Relaxed crystal structures

NdBr3 (Cmcm), relaxed in r2SCAN+rVV10:
{"group": "Cmcm", "cell": {"a": 4.113, "b": 12.658, "c": 9.165}, "sites": [["Nd", "4c", 0, 0.2433, 0.25], ["Br", "4c", 0, 0.5801, 0.25], ["Br", "8f", 0, 0.1447, 0.5648]]}

Nd2CBr2 (P-3m1), relaxed in r2SCAN+rVV10:
{"group": "P-3m1", "cell": {"a": 3.914, "c": 9.935}, "sites": [["C", "1a", 0, 0, 0], ["Nd", "2d", "1/3", "2/3", 0.1428], ["Br", "2d", "1/3", "2/3", 0.6592]]}

NdOBr (R-3m), relaxed in r2SCAN+rVV10:
{"group": "R-3m", "cell": {"a": 3.992, "c": 30.031}, "sites": [["Nd", "6c", 0, 0, 0.3828], ["O", "6c", 0, 0, 0.3041], ["Br", "6c", 0, 0, 0.1146]]}

NdLuO2Br2 (P4mm), relaxed in r2SCAN+rVV10:
{"group": "P4mm", "cell": {"a": 3.873, "c": 8.119}, "sites": [["O", "2c", 0.5, 0, 0], ["Nd", "1a", 0, 0, 0.1565], ["Lu", "1b", 0.5, 0.5, 0.8724], ["Br", "1b", 0.5, 0.5, 0.3515], ["Br", "1a", 0, 0, 0.67]]}

NdBr3 (R-3), relaxed in r2SCAN+rVV10:
{"group": "R-3", "cell": {"a": 7.375, "c": 19.056}, "sites": [["Nd", "6c", 0, 0, 0.3337], ["Br", "18f", 0.3522, 0.001, 0.0854]]}

NdB2N2Br3 (Pma2), relaxed in r2SCAN+rVV10:
{"group": "Pma2", "cell": {"a": 9.785, "b": 15.855, "c": 4.274}, "sites": [["Nd", "2c", 0.25, 0.3142, 0], ["Nd", "2c", 0.25, 0.6881, 0.5003], ["Br", "2c", 0.25, 0.1878, 0.4997], ["Br", "2c", 0.25, 0.5594, 0.0004], ["Br", "4d", 0.5717, 0.2297, 0.0005], ["Br", "4d", 0.4336, 0.3913, 0.5002], ["B", "2a", 0, 0, 0.7132], ["N", "2a", 0, 0, 0.0467], ["B", "2c", 0.25, 0.9794, 0.7134], ["N", "2c", 0.25, 0.9789, 0.0468], ["B", "4d", 0.1241, 0.9857, 0.2133], ["N", "4d", 0.1234, 0.9822, 0.5469]]}

NdCdOBr3 (P-3m1), relaxed in r2SCAN+rVV10:
{"group": "P-3m1", "cell": {"a": 3.987, "c": 22.573}, "sites": [["Nd", "2d", "1/3", "2/3", 0.0658], ["O", "2d", "1/3", "2/3", 0.9611], ["Br", "2c", 0, 0, 0.1526], ["Br", "2d", "1/3", "2/3", 0.7082], ["Cd", "2c", 0, 0, 0.3611], ["Br", "2d", "1/3", "2/3", 0.4303]]}

NdY2O3Br3 (P-3m1), relaxed in r2SCAN+rVV10:
{"group": "P-3m1", "cell": {"a": 3.879, "c": 29.741}, "sites": [["Nd", "2d", "1/3", "2/3", 0.0513], ["Y", "2d", "1/3", "2/3", 0.289], ["Y", "2c", 0, 0, 0.3829], ["O", "2d", "1/3", "2/3", 0.9702], ["O", "2d", "1/3", "2/3", 0.3643], ["O", "2c", 0, 0, 0.3076], ["Br", "2c", 0, 0, 0.1188], ["Br", "2d", "1/3", "2/3", 0.7747], ["Br", "2d", "1/3", "2/3", 0.5534]]}

NdY2O3Br3 (P4/nmm), relaxed in r2SCAN:
{"group": "P4/nmm", "origin": 2, "cell": {"a": 3.894, "c": 25.6}, "sites": [["Nd", "2c", 0.25, 0.25, 0.0487], ["Y", "2c", 0.25, 0.25, 0.3786], ["Y", "2c", 0.25, 0.25, 0.7076], ["O", "2a", 0.75, 0.25, 0], ["O", "4f", 0.75, 0.25, 0.3355], ["Br", "2c", 0.25, 0.25, 0.8864], ["Br", "2c", 0.25, 0.25, 0.2283], ["Br", "2c", 0.25, 0.25, 0.5573]]}

NdEr2O3Br3 (P-3m1), relaxed in r2SCAN:
{"group": "P-3m1", "cell": {"a": 3.861, "c": 30.537}, "sites": [["Nd", "2d", "1/3", "2/3", 0.0504], ["Er", "2d", "1/3", "2/3", 0.2918], ["Er", "2c", 0, 0, 0.3816], ["O", "2d", "1/3", "2/3", 0.9709], ["O", "2d", "1/3", "2/3", 0.3639], ["O", "2c", 0, 0, 0.3095], ["Br", "2c", 0, 0, 0.1168], ["Br", "2d", "1/3", "2/3", 0.7696], ["Br", "2d", "1/3", "2/3", 0.5571]]}

NdLuO2Br2 (P4/nmm), relaxed in r2SCAN:
{"group": "P4/nmm", "origin": 2, "cell": {"a": 3.878, "c": 17.144}, "sites": [["Nd", "2c", 0.25, 0.25, 0.073], ["Lu", "2c", 0.25, 0.25, 0.5614], ["O", "2a", 0.75, 0.25, 0], ["O", "2b", 0.75, 0.25, 0.5], ["Br", "2c", 0.25, 0.25, 0.8296], ["Br", "2c", 0.25, 0.25, 0.3433]]}

Nd2Mg3O2Br8 (P-3m1), relaxed in r2SCAN:
{"group": "P-3m1", "cell": {"a": 3.937, "c": 29.82}, "sites": [["Nd", "2d", "1/3", "2/3", 0.0506], ["O", "2d", "1/3", "2/3", 0.9703], ["Br", "2c", 0, 0, 0.1175], ["Br", "2d", "1/3", "2/3", 0.7655], ["Mg", "2c", 0, 0, 0.2836], ["Br", "2d", "1/3", "2/3", 0.3328], ["Br", "2d", "1/3", "2/3", 0.5492], ["Mg", "1b", 0, 0, 0.5]]}

NdCdOBr3 (P-3m1), relaxed in r2SCAN:
{"group": "P-3m1", "cell": {"a": 4.012, "c": 46.906}, "sites": [["Nd", "2c", 0, 0, 0.0783], ["Nd", "2d", "1/3", "2/3", 0.8584], ["O", "2d", "1/3", "2/3", 0.9088], ["O", "2c", 0, 0, 0.1287], ["Cd", "2d", "1/3", "2/3", 0.2899], ["Cd", "2d", "1/3", "2/3", 0.43], ["Br", "2d", "1/3", "2/3", 0.0365], ["Br", "2d", "1/3", "2/3", 0.1833], ["Br", "2c", 0, 0, 0.2566], ["Br", "2d", "1/3", "2/3", 0.6768], ["Br", "2c", 0, 0, 0.3967], ["Br", "2d", "1/3", "2/3", 0.5367]]}

NdCdOBr3 (R-3m), relaxed in r2SCAN+rVV10:
{"group": "R-3m", "cell": {"a": 3.988, "c": 67.818}, "sites": [["Nd", "6c", 0, 0, 0.3552], ["O", "6c", 0, 0, 0.3204], ["Cd", "6c", 0, 0, 0.1204], ["Br", "6c", 0, 0, 0.0508], ["Br", "6c", 0, 0, 0.4306], ["Br", "6c", 0, 0, 0.1899]]}
